Relaxed structures: FrAuSe

One point defect at a time was put into FrAuSe: Au vacancy; Au interstitial. The perfect cell has 24 atoms. Its lattice was held, and the atoms relaxed.

A neutral Au vacancy in FrAuSe (Cmcm), 24-atom cell, spin-polarized, relaxed in r2SCAN:
{"group": "C2/m", "cell": {"a": 14.216, "b": 14.814, "c": 11.328, "beta": 128.87}, "sites": [["Au", "2b", 0, 0.5, 0], ["Au", "4f", 0.25, 0.25, 0.5], ["Au", "4h", 0, 0.2524, 0.5], ["Au", "4i", 0.2489, 0.5, 0.0041], ["Fr", "4i", 0.1879, 0, 0.6252], ["Fr", "4i", 0.2193, 0.5, 0.6648], ["Fr", "8j", 0.058, 0.2458, 0.8645], ["Se", "4i", 0.0306, 0.5, 0.8125], ["Se", "4i", 0.0362, 0, 0.804], ["Se", "8j", 0.2191, 0.2503, 0.6881]]}

A neutral Au vacancy in FrAuSe (Cmcm), 24-atom cell, spin-polarized, relaxed in PBEsol:
{"group": "C2/m", "cell": {"a": 13.972, "b": 14.581, "c": 11.149, "beta": 128.8}, "sites": [["Au", "2b", 0, 0.5, 0], ["Au", "4f", 0.25, 0.25, 0.5], ["Au", "4h", 0, 0.2524, 0.5], ["Au", "4i", 0.2494, 0.5, 0.0041], ["Fr", "4i", 0.1883, 0, 0.6263], ["Fr", "4i", 0.2216, 0.5, 0.6678], ["Fr", "8j", 0.0573, 0.2454, 0.863], ["Se", "4i", 0.029, 0.5, 0.8088], ["Se", "4i", 0.0334, 0, 0.7995], ["Se", "8j", 0.2211, 0.2502, 0.6921]]}

A neutral Au interstitial in FrAuSe (Cmcm), 24-atom cell, relaxed in r2SCAN:
25
Lattice="-7.407 0 -7.1082 7.407 0 -7.1082 0 -8.8199 7.1082" pbc="T T T"
Fr 0.363 -5.188 -8.885
Se -0.141 -1.469 -8.885
Fr 3.537 -1.477 -8.885
Fr -3.832 -1.219 -8.885
Se 0.149 -7.128 -5.48
Se 3.744 -2.839 -5.436
Fr 0.021 -3.193 -5.28
Se -3.663 -2.839 -5.226
Au 0.024 -8.718 -3.64
Au 3.613 -4.412 -3.604
Au -3.641 -4.597 -3.535
Au 5.447 -7.515 -1.777
Se -3.655 -6.295 -1.777
Se 3.412 -5.994 -1.777
Fr -0.148 -5.612 -1.777
Se -0.015 -1.859 -1.777
Au -3.641 -4.597 -0.019
Au 0.024 -8.718 0.086
Au 3.613 -4.412 0.05
Fr 3.842 -7.773 1.704
Fr 0.021 -3.193 1.725
Fr -3.565 -7.773 1.85
Se 0.149 -7.128 1.926
Au -0.056 -8.793 3.715
Au -0.056 -8.793 6.947

A neutral Au interstitial in FrAuSe (Cmcm), 24-atom cell, relaxed in PBEsol:
25
Lattice="-7.2905 0 -6.9858 7.2905 0 -6.9858 0 -8.6888 6.9858" pbc="T T T"
Fr 0.372 -5.113 -8.732
Se -0.143 -1.456 -8.732
Fr 3.494 -1.456 -8.732
Fr -3.787 -1.228 -8.732
Se 0.178 -6.986 -5.409
Se 3.69 -2.768 -5.366
Fr 0.025 -3.135 -5.194
Se -3.6 -2.768 -5.113
Au 0.037 -8.578 -3.589
Au 3.537 -4.342 -3.556
Au -3.588 -4.543 -3.462
Au 5.341 -7.387 -1.746
Se -3.607 -6.265 -1.746
Se 3.313 -5.92 -1.746
Fr -0.169 -5.54 -1.746
Se -0.03 -1.881 -1.746
Au -3.588 -4.543 -0.031
Au 0.037 -8.578 0.096
Au 3.537 -4.342 0.063
Fr 3.804 -7.655 1.67
Fr 0.025 -3.135 1.701
Fr -3.486 -7.655 1.823
Se 0.178 -6.986 1.916
Au -0.055 -8.66 3.672
Au -0.055 -8.66 6.807
